Fe2AsTe (P63/mmc)

This crystal was modelled from Sc2AsTe (P63/mmc; itself a constructed crystal) by replacing Sc by Fe.

Method
We optimised the atoms and lattice with plane-wave PBEsol in our DFT code, keeping the symmetry. We then ran the hybrid HSE06 (VASP) on the result.

Computing times, on virtual CPUs of a shared AMD EPYC server
Method | k-points | One run
PBEsol (our DFT code) | 12×12×3 | 58 s on 1 CPU
r2SCAN (our DFT code) | 12×12×3 | 50 s on 1 CPU
MS0 (VASP) | 12×12×3 | not given
HSE06 (VASP) | 7×7×2 | not given
One run is the wall time to compute the 8-atom cell from scratch, at fixed geometry with those k-points, plus any analysis of its bands, orbitals and charges, which differs between methods.

The cell's proportions changed by 34% as it relaxed. Bulk Fe2AsTe was computed with parallel spins. At its relaxed geometry under PBEsol, the lower of two antiparallel starts ends within 15 meV per magnetic atom, so the true order is left open.

Structure
The crystal is hexagonal (P63/mmc). Its primitive cell in POSCAR format:
Fe2AsTe
1.0
3.8027 0 0
-1.9013 3.2932 0
0 0 9.5563
Fe As Te
4 2 2
Direct
0.3333 0.6667 0.5977
0.6667 0.3333 0.4023
0.6667 0.3333 0.0977
0.3333 0.6667 0.9023
0 0 0
0 0 0.5
0.3333 0.6667 0.25
0.6667 0.3333 0.75

Properties
Property | Method and value
Formation energy (eV/atom) | PBEsol gives 0.080
Spin moment per atom (μB) | PBEsol gives 0.52, HSE06 gives 1.11
Volume per atom (Å³) | PBEsol gives 14.96
Bulk modulus (GPa) | PBEsol gives 105

It has no band gap in PBEsol, and the states at the Fermi level are mainly Fe d. The machine-learned potential MACE-MPA-0 disagrees on the bulk modulus, giving 46 GPa. r2SCAN in our DFT code disagrees on the spin moment per atom, giving 1.56 μB. The hybrid HSE12 in our DFT code has no result, as its electronic state failed the program's own checks. The hybrid HSE06 in our DFT code has no result, as its electronic state failed the program's own checks.

Stability
At 0 K, PBEsol finds no imaginary vibration at the zone centre, though r2SCAN in our DFT code finds it unstable, with imaginary vibration at the zone centre (down to 285i cm⁻¹). In PBEsol it is unstable against its elements.